Relaxed crystal structures

Zr5AlPb2 (I4/mcm), relaxed in r2SCAN:
{"group": "I4/mcm", "cell": {"a": 11.321, "c": 5.579}, "sites": [["Zr", "4b", 0, 0.5, 0.25], ["Zr", "16k", 0.0755, 0.2125, 0], ["Al", "4a", 0, 0, 0.25], ["Pb", "8h", 0.1646, 0.6646, 0]]}

Zr2Co2Pb (P4/mbm), no spin, relaxed in r2SCAN:
{"group": "P4/mbm", "cell": {"a": 7.286, "c": 3.248}, "sites": [["Zr", "4h", 0.1645, 0.6645, 0.5], ["Co", "4g", 0.3743, 0.8743, 0], ["Pb", "2a", 0, 0, 0]]}
